Relaxed structures from a DFT study of interstitial H in amorphous InGaZnO4 (cooled at 270 K/ps)

They can include metastable forms and reference structures, such as a clean host or a free molecule. Learned potentials proposed many of the starting structures, and made any amorphous part.

A periodic cell (Ga24HIn24O96Zn24, charge +1), relaxed in r2SCAN:
169
Lattice="13.0541 0 0 0 13.0541 0 0 0 13.0541" pbc="T T T"
O 9.687 2.017 0.231
O 11.212 4.201 0.208
In 4.707 6.861 0.447
O 4.282 11.762 0.445
O 10.017 11.763 0.434
O 9.696 8.168 0.742
O 7.233 10.229 0.712
Zn 3.709 3.447 1.033
Zn 6.688 4.565 0.997
O 0.323 12.196 1.01
In 2.45 12.691 0.996
O 0.042 2.388 1.074
O 4.801 9.05 1.098
Ga 11.229 2.599 1.25
Zn 9.358 0.333 1.254
O 2.197 9.97 1.285
In 9.191 10.098 1.332
O 8.751 4.886 1.373
Ga 0.4 10.11 1.603
Zn 6.58 1.575 1.71
O 3.036 1.58 1.817
O 6.247 6.291 1.755
Zn 12.311 6.976 1.76
O 5.62 3.215 1.956
O 0.483 5.226 1.995
Zn 9.377 6.689 1.952
In 5.641 10.886 2.022
O 3.214 7.085 2.339
Ga 3.347 8.905 2.303
O 10.995 0.714 2.395
O 12.916 8.595 2.514
O 8.237 1.116 2.65
Ga 12.509 12.819 2.555
O 5.68 13.045 2.569
In 1.402 2.523 2.706
O 2.889 4.183 2.793
Ga 2.022 5.833 2.915
O 10.996 3.276 2.99
O 2.805 12.232 3.042
Zn 9.202 4.267 3.106
O 11.012 6.313 3.073
O 9.944 9.941 3.214
H 3.327 11.354 3.176
O 12.877 11.111 3.26
Zn 4.048 0.686 3.431
Ga 6.63 6.409 3.512
O 4.051 10.119 3.483
Zn 4.718 3.726 3.606
O 8.443 6.197 3.714
O 7.001 10.818 3.684
O 0.541 0.694 3.756
In 12.368 4.789 3.808
In 9.915 1.551 4.101
In 11.832 9.32 4.143
In 7.067 13.006 4.203
Zn 1.324 11.896 4.309
O 5.479 5.265 4.436
O 0.981 6.226 4.407
O 6.039 7.909 4.41
O 0.775 3.267 4.629
O 4.002 2.203 4.707
Ga 9.274 10.795 4.694
O 9.079 12.635 4.693
O 9.044 3.37 4.769
Ga 6.574 9.562 5.002
In 9.947 6.413 5.184
Zn 12.973 1.635 5.431
In 4.45 6.809 5.415
Zn 3.358 9.994 5.353
O 5.192 12.799 5.363
O 6.925 1.854 5.481
O 2.918 8.115 5.506
O 11.419 4.987 5.637
O 10.858 8.183 5.579
O 0.387 9.213 5.56
O 10.947 10.843 5.642
Ga 1.165 7.562 5.701
O 2.314 11.517 5.834
O 11.151 1.427 5.922
O 8.2 9.839 5.859
In 2.511 3.109 6.001
Ga 5.281 1.432 6.151
Ga 7.955 3.219 6.21
O 5.199 9.857 6.215
O 3.362 5.07 6.298
Zn 10.592 12.532 6.465
O 1.337 1.366 6.856
Zn 5.091 4.456 6.861
O 6.918 4.522 6.918
O 8.947 6.899 6.944
Zn 9.518 8.77 6.891
Zn 12.399 10.21 6.867
Zn 5.025 11.736 6.956
Zn 1.283 12.453 7.123
O 4.368 2.62 7.283
In 12.607 4.84 7.251
O 0.881 6.623 7.318
O 9.192 0.437 7.35
O 5.272 6.818 7.356
O 12.326 12.193 7.58
Ga 10.426 1.864 7.75
O 9.076 3.172 7.771
O 1.388 3.846 7.752
O 5.904 0.451 7.896
In 7.264 6.424 7.922
Zn 2.487 5.58 8.017
In 4.96 8.78 8.131
O 11.917 3.033 8.306
Zn 7.759 12.996 8.385
Ga 1.176 2.179 8.603
O 12.681 9.287 8.571
O 4.618 10.827 8.593
O 9.723 9.689 8.655
O 6.951 8.453 8.811
O 1.803 11.722 8.774
O 3.102 8.338 8.945
Zn 12.992 7.325 8.968
O 11.952 5.714 9.061
In 4.76 1.638 9.166
Ga 12.136 12.837 9.324
O 10.676 0.913 9.416
Ga 8.513 3.679 9.463
Ga 8.087 9.701 9.518
In 1.726 9.797 9.47
O 7.378 11.439 9.531
O 7.516 5.193 9.599
O 2.759 1.972 9.663
Ga 11.25 9.759 9.661
O 0.476 0.914 9.808
O 3.026 5.467 9.829
Ga 11.711 4.104 9.895
Ga 5.578 11.368 10.024
O 8.017 2.031 10.309
O 11.774 11.363 10.418
In 2.448 12.793 10.394
O 5.26 2.97 10.647
O 10.043 3.72 10.633
Zn 2.842 7.216 10.562
O 0.903 8.052 10.557
O 4.698 12.938 10.56
O 11.168 8.49 11.024
O 13.017 3.671 11.077
In 3.506 4.031 11.191
O 2.295 10.806 11.235
In 10.07 1.621 11.266
Zn 7.304 5.99 11.341
O 8.406 9.162 11.306
O 5.476 10.133 11.387
Ga 6.786 2.578 11.612
O 9.252 6.172 11.791
O 11.859 0.75 12.036
In 0.61 1.883 12.024
Ga 9.668 7.909 11.957
Ga 12.809 8.293 11.975
O 2.192 0.588 12.24
O 6.33 7.384 12.169
O 7.561 4.114 12.284
O 3.267 7.779 12.29
Ga 6.769 9.158 12.302
Zn 5.154 0.014 12.468
In 3.586 9.85 12.506
In 11.881 11.784 12.502
O 2.07 3.591 12.671
Ga 9.477 4.55 12.7
O 6.49 1.25 12.828
O 4.569 4.808 12.888
O 12.7 6.767 12.933
In 0.208 4.732 12.954
O 12.61 9.841 12.987

A periodic cell (Ga24HIn24O96Zn24, net moment 1 μB), relaxed in r2SCAN:
169
Lattice="13.0541 0 0 0 13.0541 0 0 0 13.0541" pbc="T T T"
O 11.194 4.239 0.244
O 9.728 2.017 0.331
O 4.315 11.831 0.26
In 4.655 6.867 0.415
O 9.975 11.764 0.595
O 7.126 10.299 0.675
O 9.653 8.241 0.772
Zn 3.639 3.478 0.952
Zn 6.705 4.662 0.974
O 0.297 12.266 1.044
In 2.443 12.563 1.024
O 0.078 2.474 1.135
O 4.675 9.218 1.198
O 2.135 10.128 1.166
Ga 11.268 2.643 1.327
Zn 9.452 0.363 1.412
O 8.78 4.973 1.384
In 9.019 10.124 1.451
O 3.043 1.65 1.578
Ga 0.341 10.116 1.566
Zn 6.755 1.779 1.658
O 6.257 6.381 1.689
Zn 12.41 6.966 1.701
O 0.447 5.256 2.003
Zn 9.472 6.739 1.993
O 3.074 7.035 1.999
In 5.462 11.101 1.959
O 5.701 3.363 2.071
Ga 3.09 8.883 2.158
O 5.872 0.193 2.444
O 11.12 0.79 2.499
O 0.163 8.486 2.467
O 8.334 1.325 2.696
Ga 12.533 12.699 2.699
In 1.531 2.421 2.849
O 2.926 4.205 2.763
Ga 2.032 5.831 2.855
O 3.329 12.151 2.874
Zn 4.232 0.931 3.01
O 10.944 3.402 3.014
O 12.526 10.907 3.046
Zn 9.085 4.246 3.116
O 11.11 6.613 3.178
O 9.83 9.755 3.299
Ga 6.7 6.641 3.416
Zn 4.739 4.16 3.518
O 6.89 11 3.541
O 8.463 6.196 3.726
O 0.621 0.555 3.833
In 12.388 4.811 3.829
In 11.841 9.072 3.947
O 3.408 9.232 3.877
O 6.371 8.275 4.096
In 7.131 0.027 4.155
In 9.983 1.627 4.166
O 5.205 5.894 4.291
O 3.072 1.687 4.394
O 1.085 6.195 4.402
Zn 2.381 12.794 4.437
O 9.166 12.669 4.544
O 0.653 3.263 4.621
Ga 9.527 10.886 4.719
O 9.027 3.421 4.821
Ga 6.729 9.84 4.962
H 5.048 3.526 5.076
In 4.507 7.824 5.07
In 9.958 6.501 5.203
Zn 2.197 9.831 5.234
Zn 12.983 1.612 5.449
O 0.418 8.992 5.448
O 6.95 1.805 5.515
O 5.386 12.665 5.473
O 11.426 5.106 5.643
O 11.156 10.951 5.606
O 10.867 8.321 5.695
Ga 1.262 7.326 5.834
O 8.294 10.111 5.874
O 2.426 11.605 5.929
O 11.161 1.477 5.965
In 2.554 2.903 6.049
O 5.259 9.667 6.069
Ga 7.891 3.24 6.219
Zn 5.081 5.014 6.175
O 3.224 4.867 6.3
O 2.844 8.144 6.26
Ga 5.596 1.088 6.514
Zn 4.372 11.4 6.539
Zn 10.761 12.541 6.574
Zn 12.115 9.683 6.723
O 6.802 4.575 6.766
O 1.246 1.294 6.935
O 8.858 6.963 6.885
Zn 9.324 8.824 6.918
O 5.307 6.884 7.02
O 4.213 2.11 7.152
Zn 1.088 12.379 7.176
O 9.246 0.384 7.324
In 12.525 4.745 7.293
O 0.786 6.486 7.409
Ga 10.356 1.859 7.786
O 8.973 3.16 7.798
O 1.285 3.767 7.779
O 12.274 12.274 7.779
In 7.183 6.407 7.867
Zn 2.478 5.41 7.998
In 4.888 8.745 8.046
O 6.207 0.668 8.221
O 11.787 3.016 8.372
O 4.651 10.833 8.385
O 12.603 9.231 8.527
Zn 7.935 12.932 8.511
Ga 1.158 2.147 8.666
O 9.667 9.702 8.663
O 1.889 11.661 8.727
O 6.903 8.418 8.766
Zn 12.916 7.252 9.026
O 11.841 5.679 9.089
O 3.193 8.405 9.139
In 4.665 1.676 9.174
In 1.683 9.759 9.447
O 10.542 0.937 9.51
Ga 8.488 3.701 9.506
Ga 8.018 9.669 9.517
Ga 12.04 12.909 9.493
O 7.507 5.235 9.572
Ga 11.213 9.797 9.648
O 7.369 11.412 9.561
O 2.713 2.178 9.768
O 2.943 5.486 9.82
O 0.496 0.88 9.876
Ga 5.521 11.408 9.852
Ga 11.663 4.091 9.961
O 8.02 2.095 10.406
In 2.36 12.708 10.423
O 0.853 8.04 10.537
O 11.7 11.36 10.496
O 4.584 12.932 10.471
O 5.244 3.066 10.575
Zn 2.816 7.198 10.604
O 9.992 3.782 10.717
O 11.128 8.505 10.998
O 12.956 3.599 11.119
In 3.423 3.994 11.118
O 5.441 10.15 11.242
O 2.161 10.757 11.244
Zn 7.29 6.083 11.311
O 8.363 9.18 11.3
In 10.026 1.675 11.37
Ga 6.725 2.713 11.59
O 9.226 6.251 11.795
O 11.844 0.723 12.003
Ga 9.644 7.986 11.992
Ga 12.762 8.304 11.953
In 0.623 1.848 12.13
O 6.266 7.453 12.14
O 2.188 0.527 12.256
O 7.548 4.215 12.29
O 3.255 7.852 12.292
Ga 6.715 9.236 12.258
Zn 5.062 0.196 12.36
In 3.614 9.909 12.421
O 2.032 3.63 12.641
In 11.809 11.791 12.6
Ga 9.486 4.64 12.696
O 6.348 1.446 12.832
O 4.546 4.797 12.85
O 12.66 6.747 12.868
In 0.19 4.702 12.97
O 12.514 9.82 12.996

A periodic cell (Ga24HIn24O96Zn24, net moment 1 μB), relaxed in HSE06:
169
Lattice="13.0541 0 0 0 13.0541 0 0 0 13.0541" pbc="T T T"
O 4.296 11.83 0.226
O 11.173 4.237 0.267
O 9.744 1.989 0.356
In 4.612 6.781 0.397
O 9.99 11.729 0.579
O 7.132 10.308 0.68
Zn 3.351 3.462 0.831
O 9.647 8.259 0.775
O 0.287 12.247 1.039
In 2.418 12.536 0.989
O 0.062 2.441 1.139
Zn 6.877 4.602 1.11
O 4.668 9.209 1.184
O 2.137 10.099 1.156
Ga 11.262 2.647 1.346
Zn 9.502 0.328 1.408
O 8.832 5.044 1.395
In 9.023 10.128 1.456
O 3.014 1.66 1.56
Ga 0.346 10.098 1.556
Zn 6.778 1.747 1.688
Zn 12.406 6.956 1.685
O 5.947 6.097 1.907
In 5.445 11.08 1.897
O 0.401 5.235 1.975
Zn 9.505 6.782 2.031
O 3.031 7.019 1.956
Ga 3.098 8.862 2.154
O 5.849 0.155 2.423
O 0.154 8.471 2.448
O 11.12 0.756 2.543
O 6.255 3.39 2.576
O 8.342 1.191 2.731
O 2.92 4.229 2.685
Ga 12.535 12.671 2.703
Ga 1.974 5.831 2.816
O 3.293 12.157 2.839
In 1.51 2.371 2.864
Zn 4.204 0.918 2.971
O 10.903 3.385 3.031
Zn 4.79 4.537 3.048
O 12.547 10.882 3.046
Zn 9.058 4.243 3.146
O 11.113 6.636 3.202
O 9.845 9.77 3.297
Ga 6.681 6.561 3.535
O 6.842 10.905 3.493
O 0.607 0.537 3.84
In 12.364 4.792 3.823
O 8.459 6.181 3.758
In 11.845 9.052 3.925
O 3.388 9.17 3.879
O 6.331 8.22 4.097
In 7.148 12.913 4.058
In 9.966 1.574 4.186
O 3.074 1.677 4.383
O 1.057 6.168 4.377
Zn 2.358 12.781 4.421
H 6.517 2.583 4.521
O 5.21 5.818 4.457
O 0.642 3.249 4.592
O 9.123 12.623 4.621
Ga 9.55 10.847 4.759
O 9.002 3.368 4.854
Ga 6.721 9.781 4.942
In 4.488 7.809 5.117
In 9.97 6.531 5.22
Zn 2.194 9.805 5.242
O 6.754 2.117 5.349
O 0.404 8.964 5.421
Zn 12.966 1.603 5.455
O 5.515 12.703 5.466
O 11.404 5.109 5.631
O 11.157 10.967 5.645
O 10.839 8.352 5.685
Ga 1.238 7.295 5.809
O 8.277 10.055 5.85
O 2.458 11.594 5.919
O 11.145 1.477 5.965
In 2.515 2.916 6.003
O 5.245 9.683 6.045
Ga 7.938 3.417 6.294
O 3.2 4.825 6.314
Zn 5.027 5.114 6.332
O 2.807 8.106 6.255
Ga 5.528 1.161 6.436
Zn 4.4 11.42 6.497
Zn 10.775 12.552 6.622
Zn 12.122 9.658 6.703
O 6.769 4.632 6.849
O 1.26 1.296 6.914
O 8.856 6.951 6.902
Zn 9.303 8.817 6.959
O 4.155 2.11 7.119
O 5.329 6.998 7.09
Zn 1.114 12.387 7.196
O 9.229 0.406 7.321
In 12.468 4.754 7.304
O 0.734 6.479 7.384
Ga 10.321 1.866 7.798
O 1.206 3.75 7.782
O 12.295 12.328 7.815
O 8.921 3.162 7.855
In 7.184 6.466 7.924
Zn 2.405 5.377 7.981
O 6.315 0.915 8.085
In 4.93 8.827 8.075
O 11.675 3.071 8.356
O 4.764 10.914 8.358
O 12.605 9.252 8.521
Zn 7.908 12.964 8.51
Ga 1.212 2.13 8.644
O 9.665 9.739 8.678
O 1.945 11.683 8.736
O 6.93 8.48 8.799
Zn 12.902 7.269 9.009
In 4.718 1.713 9.134
O 11.814 5.702 9.097
O 3.227 8.518 9.156
O 10.521 0.961 9.527
In 1.668 9.798 9.464
Ga 12.035 12.954 9.529
Ga 8.434 3.715 9.558
O 7.486 5.269 9.611
Ga 8.034 9.728 9.558
Ga 11.223 9.824 9.639
O 7.377 11.472 9.608
O 2.762 2.174 9.731
O 2.935 5.499 9.789
O 0.513 0.913 9.874
Ga 11.599 4.109 9.946
Ga 5.532 11.407 9.906
In 2.39 12.738 10.423
O 4.633 12.977 10.446
O 7.982 2.122 10.478
O 5.25 3.112 10.537
Zn 2.823 7.228 10.537
O 0.854 8.062 10.52
O 11.716 11.372 10.491
O 9.946 3.802 10.75
O 11.123 8.534 10.993
O 12.845 3.577 11.124
In 3.405 3.993 11.05
O 2.187 10.788 11.247
O 8.341 9.179 11.322
O 5.441 10.115 11.25
In 10.007 1.69 11.387
Zn 7.3 6.094 11.357
Ga 6.675 2.769 11.633
O 9.241 6.28 11.79
Ga 12.758 8.306 11.933
O 11.826 0.693 11.961
Ga 9.65 8.013 11.996
In 0.568 1.837 12.109
O 2.176 0.552 12.248
O 3.307 7.824 12.244
O 6.32 7.417 12.318
Ga 6.705 9.221 12.296
Zn 4.999 0.253 12.368
O 7.538 4.241 12.352
In 3.6 9.879 12.413
O 1.932 3.638 12.515
In 11.809 11.772 12.588
Ga 9.501 4.683 12.688
O 12.635 6.749 12.842
O 6.216 1.56 12.897
In 0.126 4.713 12.92
O 4.452 4.713 12.864
O 12.536 9.815 12.98

A periodic cell (Ga24HIn24O96Zn24, charge -1), relaxed in r2SCAN:
169
Lattice="13.0541 0 0 0 13.0541 0 0 0 13.0541" pbc="T T T"
O 11.2 4.245 0.243
O 9.724 2.029 0.333
O 4.312 11.84 0.269
In 4.661 6.883 0.407
O 9.964 11.773 0.608
O 7.11 10.315 0.685
O 9.653 8.264 0.777
Zn 3.689 3.484 0.969
Zn 6.722 4.698 0.967
In 2.443 12.574 1.04
O 0.072 2.471 1.134
O 0.286 12.254 1.057
O 4.662 9.223 1.204
O 2.129 10.131 1.165
Ga 11.265 2.649 1.331
Zn 9.429 0.38 1.414
O 8.795 4.995 1.378
In 8.997 10.139 1.472
O 3.05 1.623 1.597
Ga 0.334 10.124 1.559
Zn 6.725 1.798 1.669
O 6.298 6.434 1.659
Zn 12.439 6.963 1.689
O 5.671 3.392 1.962
O 0.453 5.257 1.999
Zn 9.467 6.765 2.002
O 3.059 7.022 1.963
In 5.422 11.108 1.99
Ga 3.07 8.866 2.152
O 5.854 0.213 2.468
O 11.1 0.805 2.49
O 0.19 8.485 2.45
O 8.318 1.347 2.703
Ga 12.486 12.681 2.7
In 1.526 2.406 2.847
O 2.93 4.172 2.755
Ga 2.063 5.8 2.851
O 3.333 12.116 2.886
O 10.94 3.42 3.013
O 12.459 10.881 3.023
Zn 4.214 0.917 3.082
Zn 9.082 4.258 3.11
O 11.123 6.663 3.18
O 9.805 9.733 3.312
Ga 6.677 6.635 3.412
O 6.881 11.009 3.541
Zn 4.762 4.022 3.572
O 8.459 6.202 3.723
O 0.568 0.521 3.837
In 12.397 4.818 3.828
In 11.825 9.012 3.919
O 3.399 9.191 3.874
O 6.39 8.271 4.113
In 7.138 0.031 4.161
In 9.974 1.637 4.174
O 5.184 5.892 4.257
O 2.971 1.612 4.408
O 1.099 6.185 4.386
Zn 2.319 12.751 4.429
O 9.181 12.658 4.512
O 0.636 3.263 4.604
Ga 9.541 10.88 4.73
O 9.026 3.445 4.82
H 5.016 3.297 4.961
Ga 6.727 9.843 4.961
In 4.516 7.798 5.087
In 9.939 6.489 5.217
Zn 2.195 9.802 5.232
O 0.405 8.956 5.42
Zn 12.997 1.617 5.455
O 5.368 12.701 5.46
O 7.067 1.726 5.596
O 11.435 5.122 5.641
O 11.164 10.949 5.62
O 10.84 8.321 5.692
Ga 1.276 7.301 5.828
O 8.288 10.127 5.883
O 2.407 11.575 5.93
O 11.165 1.485 5.963
In 2.611 2.912 6.028
O 5.245 9.694 6.049
Zn 5.084 4.963 6.097
Ga 7.896 3.253 6.227
O 3.215 4.877 6.311
O 2.837 8.145 6.266
Ga 5.623 1.105 6.524
Zn 4.365 11.421 6.52
Zn 10.791 12.542 6.577
Zn 12.114 9.644 6.7
O 6.796 4.563 6.784
O 1.262 1.296 6.934
O 8.85 6.958 6.901
Zn 9.298 8.821 6.925
O 5.307 6.937 7.022
O 4.221 2.087 7.178
Zn 1.096 12.385 7.18
O 9.275 0.367 7.335
In 12.537 4.738 7.292
O 0.776 6.486 7.404
Ga 10.358 1.86 7.789
O 8.984 3.164 7.807
O 1.282 3.76 7.795
O 12.289 12.294 7.795
In 7.152 6.396 7.852
Zn 2.499 5.397 7.997
In 4.906 8.77 8.038
O 6.21 0.647 8.238
O 11.776 3.023 8.372
O 4.669 10.858 8.373
O 12.61 9.239 8.516
Zn 7.947 12.937 8.505
Ga 1.184 2.141 8.661
O 9.674 9.708 8.662
O 1.909 11.677 8.73
O 6.92 8.434 8.771
Zn 12.929 7.253 9.017
O 11.845 5.684 9.089
In 4.681 1.674 9.191
O 3.215 8.435 9.151
In 1.692 9.772 9.443
O 10.544 0.948 9.523
Ga 8.492 3.717 9.505
Ga 8.028 9.679 9.525
Ga 12.043 12.923 9.507
O 7.51 5.25 9.574
Ga 11.224 9.804 9.639
O 7.385 11.423 9.572
O 2.724 2.165 9.782
O 2.919 5.49 9.83
Ga 5.534 11.425 9.844
O 0.5 0.893 9.884
Ga 11.668 4.096 9.958
O 8.026 2.11 10.404
In 2.369 12.72 10.431
O 0.857 8.052 10.527
O 11.7 11.365 10.499
O 4.593 12.936 10.488
O 5.246 3.059 10.601
Zn 2.829 7.21 10.597
O 9.995 3.799 10.723
O 11.131 8.512 10.992
O 12.955 3.603 11.122
In 3.421 4.004 11.126
O 5.446 10.177 11.245
O 2.159 10.766 11.244
Zn 7.294 6.102 11.306
O 8.373 9.207 11.313
In 10.023 1.689 11.374
Ga 6.739 2.716 11.604
O 9.231 6.273 11.797
Ga 12.767 8.306 11.944
O 11.838 0.723 12.005
Ga 9.648 8.008 11.999
In 0.62 1.851 12.128
O 6.266 7.477 12.119
O 2.163 0.513 12.269
O 7.561 4.229 12.282
O 3.261 7.873 12.282
Ga 6.716 9.257 12.26
Zn 5.107 0.175 12.373
In 3.615 9.924 12.423
In 11.798 11.792 12.606
O 2.038 3.61 12.65
Ga 9.496 4.657 12.689
O 6.409 1.412 12.823
O 4.525 4.839 12.816
O 12.67 6.745 12.853
In 0.203 4.696 12.974
O 12.509 9.82 12.987

A periodic cell (Ga24HIn24O96Zn24, charge -1), relaxed in HSE06:
169
Lattice="13.0541 0 0 0 13.0541 0 0 0 13.0541" pbc="T T T"
O 9.75 2.023 0.312
O 11.189 4.258 0.25
O 4.309 11.851 0.283
In 4.659 6.867 0.398
O 9.986 11.768 0.575
O 7.137 10.31 0.69
O 9.646 8.255 0.773
Zn 3.669 3.496 0.967
Zn 6.723 4.69 0.977
O 0.296 12.266 1.037
In 2.441 12.593 1.032
O 0.066 2.468 1.137
O 4.678 9.254 1.217
O 2.124 10.094 1.176
Ga 11.264 2.66 1.326
Zn 9.447 0.38 1.391
O 8.774 4.972 1.376
In 9.034 10.14 1.433
O 3.023 1.635 1.593
Ga 0.335 10.121 1.561
Zn 6.716 1.78 1.669
O 6.264 6.417 1.671
Zn 12.397 6.949 1.715
O 3.049 7.029 1.947
O 5.666 3.379 1.957
O 0.444 5.256 1.993
Zn 9.433 6.747 1.991
In 5.454 11.12 1.973
Ga 3.103 8.867 2.16
O 5.841 0.206 2.482
O 11.094 0.791 2.492
O 0.063 8.509 2.462
O 8.314 1.309 2.69
O 2.918 4.184 2.744
Ga 12.513 12.718 2.675
Ga 2.049 5.808 2.835
In 1.526 2.42 2.855
O 3.294 12.13 2.873
O 10.938 3.392 3.014
O 12.533 10.933 3.036
Zn 4.189 0.912 3.062
Zn 9.112 4.274 3.122
O 11.07 6.529 3.156
O 9.824 9.808 3.285
Ga 6.657 6.639 3.417
Zn 4.751 4.038 3.558
O 6.857 11.019 3.555
O 8.434 6.205 3.725
O 0.57 0.555 3.827
In 12.386 4.807 3.823
O 3.391 9.167 3.886
In 11.829 9.151 3.963
O 6.367 8.273 4.112
In 7.123 0.037 4.167
In 9.964 1.624 4.161
O 5.17 5.901 4.269
O 2.97 1.621 4.409
O 1.093 6.196 4.369
Zn 2.302 12.757 4.426
O 0.631 3.275 4.586
O 9.153 12.674 4.551
Ga 9.504 10.898 4.73
O 9.023 3.416 4.813
H 4.997 3.29 4.954
Ga 6.705 9.841 4.956
In 4.513 7.795 5.104
In 9.957 6.503 5.181
Zn 2.206 9.794 5.252
O 0.406 8.971 5.443
Zn 12.997 1.645 5.454
O 5.394 12.691 5.491
O 7.053 1.732 5.595
O 11.442 5.139 5.641
O 11.143 10.931 5.607
O 10.837 8.331 5.657
Ga 1.26 7.299 5.816
O 8.274 10.105 5.864
O 2.415 11.578 5.929
O 11.161 1.477 5.95
In 2.641 2.89 6.036
Zn 5.086 4.965 6.098
O 5.238 9.683 6.059
Ga 7.893 3.251 6.218
O 3.225 4.831 6.35
O 2.828 8.118 6.257
Ga 5.638 1.096 6.544
Zn 4.37 11.413 6.529
Zn 10.814 12.55 6.558
Zn 12.11 9.642 6.721
O 6.806 4.568 6.771
O 1.277 1.306 6.927
O 8.857 6.949 6.865
Zn 9.294 8.812 6.913
O 5.327 6.945 7.028
O 4.221 2.05 7.197
Zn 1.125 12.394 7.2
In 12.516 4.751 7.299
O 9.302 0.342 7.366
O 0.766 6.484 7.394
Ga 10.347 1.859 7.785
O 8.957 3.139 7.808
O 1.244 3.757 7.807
In 7.172 6.39 7.83
O 12.305 12.286 7.783
Zn 2.467 5.377 8.009
In 4.93 8.762 8.047
O 6.224 0.662 8.259
O 11.725 3.058 8.356
O 4.694 10.841 8.38
O 12.605 9.239 8.532
Zn 7.95 12.933 8.519
Ga 1.216 2.138 8.658
O 9.679 9.686 8.667
O 6.933 8.424 8.771
O 1.916 11.665 8.754
Zn 12.94 7.261 9.017
O 11.86 5.69 9.102
O 3.23 8.446 9.145
In 4.69 1.671 9.203
O 10.572 0.963 9.524
Ga 8.491 3.713 9.503
Ga 8.035 9.67 9.528
In 1.719 9.771 9.47
Ga 12.053 12.924 9.49
O 7.52 5.252 9.554
Ga 11.223 9.802 9.65
O 7.386 11.408 9.579
O 2.741 2.173 9.779
O 2.927 5.487 9.84
O 0.516 0.887 9.858
Ga 5.538 11.411 9.855
Ga 11.662 4.099 9.953
O 8.041 2.114 10.415
In 2.369 12.717 10.442
O 0.864 8.067 10.535
O 11.698 11.372 10.488
O 4.589 12.925 10.481
O 5.241 3.037 10.624
Zn 2.85 7.217 10.589
O 9.992 3.802 10.719
O 11.134 8.519 11.01
O 12.919 3.595 11.142
In 3.421 4.003 11.125
Zn 7.297 6.097 11.293
O 8.373 9.195 11.314
O 5.455 10.188 11.274
O 2.193 10.769 11.253
In 10.052 1.703 11.362
Ga 6.749 2.705 11.608
O 9.228 6.269 11.802
O 11.857 0.723 11.99
Ga 9.649 7.998 11.997
Ga 12.773 8.309 11.953
In 0.617 1.863 12.141
O 6.28 7.472 12.137
O 2.148 0.52 12.261
O 7.553 4.226 12.278
O 3.305 7.886 12.271
Ga 6.722 9.251 12.27
Zn 5.119 0.162 12.357
In 3.625 9.929 12.446
O 2.017 3.624 12.628
In 11.817 11.801 12.588
Ga 9.485 4.654 12.691
O 6.425 1.393 12.817
O 4.5 4.841 12.807
O 12.684 6.755 12.869
In 0.187 4.707 12.972
O 12.532 9.839 12.976
